Relaxed crystal structures

SrMg2(PO4)2 (P-3), relaxed in PBE0:
{"group": "P-3", "cell": {"a": 5.238, "c": 7.866}, "sites": [["Sr", "1a", 0, 0, 0], ["Mg", "2d", "1/3", "2/3", 0.3044], ["P", "2d", "1/3", "2/3", 0.7359], ["O", "2d", "1/3", "2/3", 0.5443], ["O", "6g", 0.0382, 0.4125, 0.8038]]}

Sr3Mg8Mn(PO4)8 (P-3), relaxed in PBE0:
{"group": "P-3", "cell": {"a": 10.15, "c": 7.863}, "sites": [["Sr", "3e", 0.5, 0, 0], ["Mg", "2d", "1/3", "2/3", 0.2808], ["Mg", "6g", 0.1435, 0.3196, 0.6633], ["Mn", "1a", 0, 0, 0], ["P", "2d", "1/3", "2/3", 0.7095], ["P", "6g", 0.1541, 0.8347, 0.2455], ["O", "2d", "1/3", "2/3", 0.5168], ["O", "6g", 0.0112, 0.3091, 0.2306], ["O", "6g", 0.0152, 0.8237, 0.1535], ["O", "6g", 0.0952, 0.7896, 0.4294], ["O", "6g", 0.1913, 0.7158, 0.1721], ["O", "6g", 0.1964, 0.5171, 0.7745]]}

SrMg2(PO4)2 (P-3), no spin, relaxed in PBE0:
{"group": "P-3", "cell": {"a": 5.238, "c": 7.865}, "sites": [["Sr", "1a", 0, 0, 0], ["Mg", "2d", "1/3", "2/3", 0.3043], ["P", "2d", "1/3", "2/3", 0.7358], ["O", "2d", "1/3", "2/3", 0.5442], ["O", "6g", 0.0383, 0.4126, 0.8038]]}

Sr3YMg8(PO4)8 (P3), relaxed in PBE0:
{"group": "P3", "cell": {"a": 10.205, "c": 7.864}, "sites": [["Sr", "3d", 0.005, 0.4916, 0], ["Y", "1a", 0, 0, 0.9795], ["Mg", "1b", "1/3", "2/3", 0.2766], ["Mg", "1c", "2/3", "1/3", 0.7085], ["Mg", "3d", 0.146, 0.3126, 0.6649], ["Mg", "3d", 0.3211, 0.1752, 0.3431], ["P", "1b", "1/3", "2/3", 0.7035], ["P", "1c", "2/3", "1/3", 0.2812], ["P", "3d", 0.1517, 0.8299, 0.2503], ["P", "3d", 0.3264, 0.1505, 0.7608], ["O", "1b", "1/3", "2/3", 0.511], ["O", "1c", "2/3", "1/3", 0.4741], ["O", "3d", 0.0156, 0.3097, 0.243], ["O", "3d", 0.0155, 0.8242, 0.1576], ["O", "3d", 0.0885, 0.7763, 0.4308], ["O", "3d", 0.1914, 0.7163, 0.1688], ["O", "3d", 0.2017, 0.5148, 0.7691], ["O", "3d", 0.2158, 0.0119, 0.8686], ["O", "3d", 0.303, 0.0896, 0.5775], ["O", "3d", 0.3058, 0.2872, 0.7825], ["O", "3d", 0.4853, 0.1924, 0.8219], ["O", "3d", 0.515, 0.3156, 0.2183]]}

Sr3Mg8Cd(PO4)8 (P-3), no spin, relaxed in PBE0:
{"group": "P-3", "cell": {"a": 10.202, "c": 7.894}, "sites": [["Sr", "3e", 0.5, 0, 0], ["Mg", "2d", "1/3", "2/3", 0.285], ["Mg", "6g", 0.1467, 0.3214, 0.6657], ["Cd", "1a", 0, 0, 0], ["P", "2d", "1/3", "2/3", 0.7121], ["P", "6g", 0.1536, 0.8311, 0.2488], ["O", "2d", "1/3", "2/3", 0.5203], ["O", "6g", 0.0132, 0.816, 0.1575], ["O", "6g", 0.0144, 0.3093, 0.2291], ["O", "6g", 0.0977, 0.7895, 0.4328], ["O", "6g", 0.1904, 0.7126, 0.1765], ["O", "6g", 0.1981, 0.5172, 0.7771]]}

Sr3PrMg8(PO4)8 (P3), relaxed in PBE0:
{"group": "P3", "cell": {"a": 10.277, "c": 7.906}, "sites": [["Sr", "3d", 0.0041, 0.4882, 0], ["Pr", "1a", 0, 0, 0.9757], ["Mg", "1b", "1/3", "2/3", 0.2801], ["Mg", "1c", "2/3", "1/3", 0.702], ["Mg", "3d", 0.1496, 0.3159, 0.6665], ["Mg", "3d", 0.3222, 0.1723, 0.3395], ["P", "1b", "1/3", "2/3", 0.7052], ["P", "1c", "2/3", "1/3", 0.2771], ["P", "3d", 0.1494, 0.8238, 0.254], ["P", "3d", 0.3286, 0.1479, 0.7563], ["O", "1b", "1/3", "2/3", 0.5138], ["O", "1c", "2/3", "1/3", 0.4689], ["O", "3d", 0.012, 0.8138, 0.1628], ["O", "3d", 0.0212, 0.3103, 0.2408], ["O", "3d", 0.0905, 0.7748, 0.4352], ["O", "3d", 0.1886, 0.7106, 0.1737], ["O", "3d", 0.2035, 0.5156, 0.7708], ["O", "3d", 0.2245, 0.0075, 0.8632], ["O", "3d", 0.3009, 0.2786, 0.7847], ["O", "3d", 0.304, 0.0902, 0.573], ["O", "3d", 0.4878, 0.193, 0.8148], ["O", "3d", 0.5145, 0.3115, 0.2143]]}

Sr3AgMg8(PO4)8 (P-1), relaxed in PBE0:
{"group": "P-1", "cell": {"a": 7.876, "b": 10.165, "c": 10.198, "alpha": 60.39, "beta": 88.34, "gamma": 89.53}, "sites": [["Ag", "1a", 0, 0, 0], ["Sr", "1b", 0, 0, 0.5], ["Sr", "1c", 0, 0.5, 0], ["Sr", "1g", 0, 0.5, 0.5], ["Mg", "2i", 0.2835, 0.6558, 0.6788], ["Mg", "2i", 0.3329, 0.1446, 0.1824], ["Mg", "2i", 0.3343, 0.6863, 0.1465], ["Mg", "2i", 0.338, 0.175, 0.678], ["P", "2i", 0.244, 0.8453, 0.3354], ["P", "2i", 0.2464, 0.314, 0.84], ["P", "2i", 0.2501, 0.8352, 0.8483], ["P", "2i", 0.2891, 0.3412, 0.3335], ["O", "2i", 0.1488, 0.9879, 0.2265], ["O", "2i", 0.1554, 0.8271, 0.9876], ["O", "2i", 0.1577, 0.1844, 0.8292], ["O", "2i", 0.1707, 0.467, 0.7241], ["O", "2i", 0.1748, 0.795, 0.4966], ["O", "2i", 0.1797, 0.7104, 0.8204], ["O", "2i", 0.2196, 0.489, 0.2025], ["O", "2i", 0.2234, 0.2042, 0.3233], ["O", "2i", 0.2234, 0.7108, 0.3098], ["O", "2i", 0.2285, 0.3031, 0.9937], ["O", "2i", 0.23, 0.3254, 0.4866], ["O", "2i", 0.2354, 0.9854, 0.704], ["O", "2i", 0.4304, 0.3024, 0.7912], ["O", "2i", 0.4297, 0.9004, 0.3163], ["O", "2i", 0.4325, 0.7939, 0.906], ["O", "2i", 0.4814, 0.3454, 0.3223]]}

Sr3PrMg8(PO4)8 (P1), relaxed in PBEsol:
{"group": "P1", "cell": {"a": 10.297, "b": 10.108, "c": 7.904, "alpha": 88.31, "beta": 87.52, "gamma": 60.05}, "sites": [["Pr", "1a", -0.01, 0.9899, -0.0386], ["Sr", "1a", 0.0298, 0.5008, 0.0204], ["Sr", "1a", 0.511, 0.004, -0.0107], ["Sr", "1a", 0.5011, 0.4882, 0.0021], ["Mg", "1a", 0.166, 0.1418, 0.3233], ["Mg", "1a", 0.3683, 0.8355, 0.6517], ["Mg", "1a", 0.1489, 0.6671, 0.3467], ["Mg", "1a", 0.3161, 0.3752, 0.6874], ["Mg", "1a", 0.6798, 0.1686, 0.3416], ["Mg", "1a", 0.8247, 0.869, 0.667], ["Mg", "1a", 0.6501, 0.6688, 0.292], ["Mg", "1a", 0.8691, 0.3025, 0.6499], ["P", "1a", 0.1586, 0.1855, 0.7383], ["P", "1a", 0.3163, 0.8453, 0.2395], ["P", "1a", 0.1747, 0.6752, 0.7592], ["P", "1a", 0.3451, 0.3083, 0.2854], ["P", "1a", 0.6593, 0.1673, 0.7604], ["P", "1a", 0.8532, 0.8129, 0.2639], ["P", "1a", 0.6644, 0.6685, 0.7101], ["P", "1a", 0.8261, 0.3234, 0.2407], ["O", "1a", 0.0965, 0.2175, 0.5567], ["O", "1a", 0.2867, 0.9102, 0.4222], ["O", "1a", 0.0265, 0.1903, 0.8466], ["O", "1a", 0.4722, 0.8153, 0.1715], ["O", "1a", 0.3087, 0.0355, 0.7572], ["O", "1a", 0.1912, 0.9785, 0.1383], ["O", "1a", 0.1767, 0.3196, 0.7971], ["O", "1a", 0.3117, 0.6957, 0.2321], ["O", "1a", 0.2217, 0.604, 0.5803], ["O", "1a", 0.3655, 0.276, 0.4745], ["O", "1a", 0.0059, 0.745, 0.8041], ["O", "1a", 0.4921, 0.2979, 0.2091], ["O", "1a", 0.2602, 0.5358, 0.8784], ["O", "1a", 0.2078, 0.4674, 0.246], ["O", "1a", 0.2178, 0.7986, 0.7868], ["O", "1a", 0.3169, 0.1872, 0.2024], ["O", "1a", 0.6898, 0.0974, 0.5809], ["O", "1a", 0.9137, 0.7705, 0.4458], ["O", "1a", 0.493, 0.2376, 0.8176], ["O", "1a", 0.9948, 0.7904, 0.1585], ["O", "1a", 0.7469, 0.0249, 0.8778], ["O", "1a", 0.7165, 0.9721, 0.2469], ["O", "1a", 0.705, 0.2889, 0.7819], ["O", "1a", 0.8135, 0.6947, 0.1986], ["O", "1a", 0.5972, 0.7134, 0.5287], ["O", "1a", 0.7822, 0.3048, 0.4268], ["O", "1a", 0.5292, 0.6777, 0.8156], ["O", "1a", 0.9803, 0.3119, 0.2199], ["O", "1a", 0.8082, 0.5141, 0.7173], ["O", "1a", 0.7042, 0.4805, 0.1726], ["O", "1a", 0.6914, 0.7973, 0.771], ["O", "1a", 0.8158, 0.1952, 0.1481]]}

Sr3Mg8Cr(PO4)8 (P-1), relaxed in PBE0:
{"group": "P-1", "cell": {"a": 7.851, "b": 10.111, "c": 10.154, "alpha": 60.34, "beta": 88.62, "gamma": 89.63}, "sites": [["Sr", "1a", 0, 0, 0], ["Sr", "1b", 0, 0, 0.5], ["Sr", "1c", 0, 0.5, 0], ["Mg", "2i", 0.2799, 0.1569, 0.178], ["Mg", "2i", 0.3365, 0.1873, 0.6431], ["Mg", "2i", 0.3361, 0.6428, 0.6826], ["Mg", "2i", 0.3388, 0.6766, 0.1793], ["Cr", "1g", 0, 0.5, 0.5], ["P", "2i", 0.2432, 0.3448, 0.8316], ["P", "2i", 0.2438, 0.8119, 0.3425], ["P", "2i", 0.2458, 0.3388, 0.3472], ["P", "2i", 0.2913, 0.8406, 0.8329], ["O", "2i", 0.1487, 0.4869, 0.7172], ["O", "2i", 0.151, 0.3353, 0.484], ["O", "2i", 0.1536, 0.6795, 0.3373], ["O", "2i", 0.1677, 0.9657, 0.2251], ["O", "2i", 0.1713, 0.2958, 0.9924], ["O", "2i", 0.1748, 0.2138, 0.3183], ["O", "2i", 0.2219, 0.9886, 0.6998], ["O", "2i", 0.2258, 0.2077, 0.8088], ["O", "2i", 0.2256, 0.7018, 0.8243], ["O", "2i", 0.2311, 0.8051, 0.4952], ["O", "2i", 0.2317, 0.8267, 0.9856], ["O", "2i", 0.2345, 0.4889, 0.2005], ["O", "2i", 0.4277, 0.8001, 0.2917], ["O", "2i", 0.4286, 0.2948, 0.4071], ["O", "2i", 0.4286, 0.4018, 0.8152], ["O", "2i", 0.4842, 0.8446, 0.8226]]}

Sr3CaMg8(PO4)8 (P-3), relaxed in PBE0:
{"group": "P-3", "cell": {"a": 10.237, "c": 7.916}, "sites": [["Sr", "3e", 0.5, 0, 0], ["Ca", "1a", 0, 0, 0], ["Mg", "2d", "1/3", "2/3", 0.2878], ["Mg", "6g", 0.1493, 0.323, 0.6686], ["P", "2d", "1/3", "2/3", 0.7144], ["P", "6g", 0.154, 0.8294, 0.2517], ["O", "2d", "1/3", "2/3", 0.5231], ["O", "6g", 0.0135, 0.8145, 0.1622], ["O", "6g", 0.0162, 0.3103, 0.2274], ["O", "6g", 0.1022, 0.7907, 0.4361], ["O", "6g", 0.1895, 0.7106, 0.1793], ["O", "6g", 0.1992, 0.5174, 0.7796]]}

Sr3Mg8V(PO4)8 (P-3), relaxed in PBE0:
{"group": "P-3", "cell": {"a": 10.134, "c": 7.84}, "sites": [["Sr", "3e", 0.5, 0, 0], ["Mg", "2d", "1/3", "2/3", 0.2787], ["Mg", "6g", 0.1425, 0.319, 0.6626], ["V", "1a", 0, 0, 0], ["P", "2d", "1/3", "2/3", 0.7083], ["P", "6g", 0.1545, 0.8362, 0.2438], ["O", "2d", "1/3", "2/3", 0.5151], ["O", "6g", 0.0098, 0.3089, 0.2308], ["O", "6g", 0.0159, 0.8264, 0.1515], ["O", "6g", 0.0944, 0.7898, 0.4279], ["O", "6g", 0.1918, 0.7173, 0.17], ["O", "6g", 0.1958, 0.5172, 0.7734]]}

Sr3Mg8Sc(PO4)8 (P3), relaxed in PBE0:
{"group": "P3", "cell": {"a": 10.2, "c": 7.829}, "sites": [["Sr", "3d", 0.1624, 0.332, 0], ["Mg", "1a", 0, 0, 0.2797], ["Mg", "1b", "1/3", "2/3", 0.7145], ["Mg", "3d", 0.3484, 0.1609, 0.665], ["Mg", "3d", 0.4926, 0.4783, 0.3361], ["Sc", "1c", "2/3", "1/3", 0.9948], ["P", "1a", 0, 0, 0.7089], ["P", "1b", "1/3", "2/3", 0.2851], ["P", "3d", 0.3455, 0.1813, 0.2456], ["P", "3d", 0.4964, 0.0119, 0.7565], ["O", "1a", 0, 0, 0.5157], ["O", "1b", "1/3", "2/3", 0.4785], ["O", "3d", 0.146, 0.5236, 0.8218], ["O", "3d", 0.1503, 0.016, 0.7742], ["O", "3d", 0.1826, 0.6501, 0.2205], ["O", "3d", 0.1897, 0.1424, 0.1721], ["O", "3d", 0.3574, 0.0389, 0.2329], ["O", "3d", 0.3605, 0.242, 0.4295], ["O", "3d", 0.3744, 0.3487, 0.7736], ["O", "3d", 0.4574, 0.0339, 0.572], ["O", "3d", 0.4708, 0.3186, 0.15], ["O", "3d", 0.4778, 0.131, 0.8575]]}

Sr3LaMg8(PO4)8 (P3), relaxed in PBE0:
{"group": "P3", "cell": {"a": 10.284, "c": 7.922}, "sites": [["Sr", "3d", 0.0045, 0.4884, 0], ["La", "1a", 0, 0, 0.9764], ["Mg", "1b", "1/3", "2/3", 0.281], ["Mg", "1c", "2/3", "1/3", 0.7021], ["Mg", "3d", 0.1497, 0.3158, 0.6664], ["Mg", "3d", 0.3229, 0.1725, 0.3401], ["P", "1b", "1/3", "2/3", 0.7053], ["P", "1c", "2/3", "1/3", 0.2777], ["P", "3d", 0.1497, 0.8234, 0.255], ["P", "3d", 0.3295, 0.1482, 0.7559], ["O", "1b", "1/3", "2/3", 0.5143], ["O", "1c", "2/3", "1/3", 0.4692], ["O", "3d", 0.0118, 0.8129, 0.1648], ["O", "3d", 0.0212, 0.3099, 0.2408], ["O", "3d", 0.0918, 0.7742, 0.4358], ["O", "3d", 0.1891, 0.7107, 0.174], ["O", "3d", 0.2038, 0.5156, 0.7708], ["O", "3d", 0.225, 0.0073, 0.8615], ["O", "3d", 0.3006, 0.2781, 0.7851], ["O", "3d", 0.3068, 0.092, 0.5727], ["O", "3d", 0.4883, 0.1935, 0.8159], ["O", "3d", 0.5147, 0.3118, 0.215]]}
